Relaxed structures: Pm-3m RbAu(110) on P42/mnm SnO2(100)

2 cells of RbAu(110) on 3 of SnO2(100), with [1-10] along [01-1]; the film is strained by +1.7% and −3.0% in the plane and +0.7% along its normal. The learned potential PET-MAD placed the film on the substrate, for up to three pairs of terminations. DFT then relaxed up to 6 Å on each side of the interface, with the rest of the substrate held and the rest of the film rigid, and the same atoms of each slab alone.

The interface (16 Au, 48 O, 16 Rb and 24 Sn atoms), relaxed in r2SCAN+rVV10:
104
Lattice="3.2048 4.7519 0 -6.4097 4.7519 0 0 0 56" pbc="T T F"
O -0.001 1.725 6.963
O -3.206 6.477 6.963
O -0.001 6.477 6.963
Sn -1.603 2.321 7.997
Sn -4.808 7.073 7.997
Sn -1.603 7.073 7.997
O -3.205 3.425 8.857
O 0 3.425 8.857
O -3.205 8.177 8.857
O -4.809 5.725 9.514
O -1.604 5.725 9.514
O 1.601 5.725 9.514
Sn -0.001 0.005 10.399
Sn -3.206 4.757 10.399
Sn -0.001 4.757 10.399
O -4.809 3.822 11.307
O -1.604 3.822 11.307
O 1.601 3.822 11.307
O 0 1.451 11.858
O -3.205 6.203 11.858
O 0 6.203 11.858
Sn -1.602 2.376 12.771
Sn 1.602 2.376 12.771
Sn -1.602 7.128 12.771
O -3.205 3.299 13.695
O 0 3.3 13.695
O -3.205 8.052 13.695
O -4.807 5.676 14.224
O -1.602 5.676 14.224
O 1.602 5.676 14.224
Sn 0 0 15.147
Sn -3.205 4.752 15.147
Sn 0 4.752 15.147
O -4.807 3.828 16.071
O -1.602 3.828 16.071
O 1.602 3.828 16.071
O 0 1.452 16.6
O -3.205 6.204 16.6
O 0 6.204 16.6
Sn -1.602 2.376 17.523
Sn 1.602 2.376 17.523
Sn -1.602 7.128 17.523
O -3.205 3.299 18.447
O 0 3.3 18.447
O -3.205 8.052 18.447
O -4.807 5.676 18.976
O -1.602 5.676 18.976
O 1.602 5.676 18.976
Sn 0 0 19.899
Sn -3.205 4.752 19.899
Sn 0 4.752 19.899
O -4.804 3.834 20.834
O -1.601 3.836 20.834
O 1.603 3.839 20.84
O 0.014 1.434 21.388
O -3.21 6.194 21.374
O 0.004 6.191 21.374
Sn -1.594 2.374 22.258
Sn -4.797 7.139 22.286
Sn -1.606 7.128 22.266
O -3.196 3.303 23.214
O -0.002 3.324 23.22
O -3.194 8.102 23.211
O -1.612 5.768 23.793
O 1.612 5.817 23.844
O -4.778 5.824 23.869
Sn -3.192 4.672 24.676
Sn 0.01 4.738 24.651
Sn -6.393 4.75 24.675
O -4.802 4.09 25.782
O 1.617 4.127 25.803
O -1.571 4.324 25.904
Rb -3.027 7.054 27.367
Rb 0.167 4.322 28.194
Au 0.485 0.878 29.198
Au -2.153 7.998 30.46
Au 1.941 4.625 31.176
Au -0.353 6.172 31.194
Rb -0.847 3.008 31.824
Rb -3.899 5.692 31.855
Au 0.815 1.94 34.594
Au -2.39 4.316 34.594
Rb 0.815 5.503 34.594
Rb -2.39 7.88 34.594
Rb -0.787 3.128 37.476
Au 2.418 4.316 37.476
Rb -3.992 5.503 37.476
Au -0.787 6.691 37.476
Au 0.815 1.94 40.358
Au -2.39 4.316 40.358
Rb 0.815 5.503 40.358
Rb -2.39 7.88 40.358
Rb -0.787 3.128 43.241
Au 2.418 4.316 43.241
Rb -3.992 5.503 43.241
Au -0.787 6.691 43.241
Au 0.821 1.952 46.137
Au -2.384 4.328 46.137
Rb 0.818 5.51 46.062
Rb -2.387 7.886 46.062
Au 2.421 4.327 48.834
Au -0.784 6.703 48.834
Rb -0.782 3.135 49.006
Rb -3.987 5.511 49.006

The strained slab of Pm-3m RbAu(110) alone (16 Au and 16 Rb atoms), relaxed in r2SCAN+rVV10:
32
Lattice="3.2048 4.7519 0 -6.4097 4.7519 0 0 0 33.6" pbc="T T F"
Rb 0.844 5.792 6.712
Rb -2.361 8.168 6.712
Au 0.842 2.231 6.881
Au -2.362 4.607 6.881
Au 2.443 4.604 9.581
Au -0.762 6.98 9.581
Rb -0.763 3.412 9.654
Rb -3.967 5.788 9.654
Au 0.838 2.22 12.477
Au -2.367 4.596 12.477
Rb 0.838 5.784 12.477
Rb -2.367 8.159 12.477
Rb -0.764 3.408 15.359
Au 2.441 4.596 15.359
Rb -3.969 5.784 15.359
Au -0.764 6.972 15.359
Au 0.838 2.22 18.241
Au -2.367 4.596 18.241
Rb 0.838 5.784 18.241
Rb -2.367 8.159 18.241
Rb -0.764 3.408 21.123
Au 2.441 4.596 21.123
Rb -3.969 5.784 21.123
Au -0.764 6.972 21.123
Rb 0.841 5.79 23.944
Rb -2.364 8.166 23.944
Au 0.844 2.232 24.019
Au -2.361 4.608 24.019
Au 2.444 4.607 26.717
Au -0.761 6.983 26.717
Rb -0.759 3.415 26.888
Rb -3.964 5.791 26.888
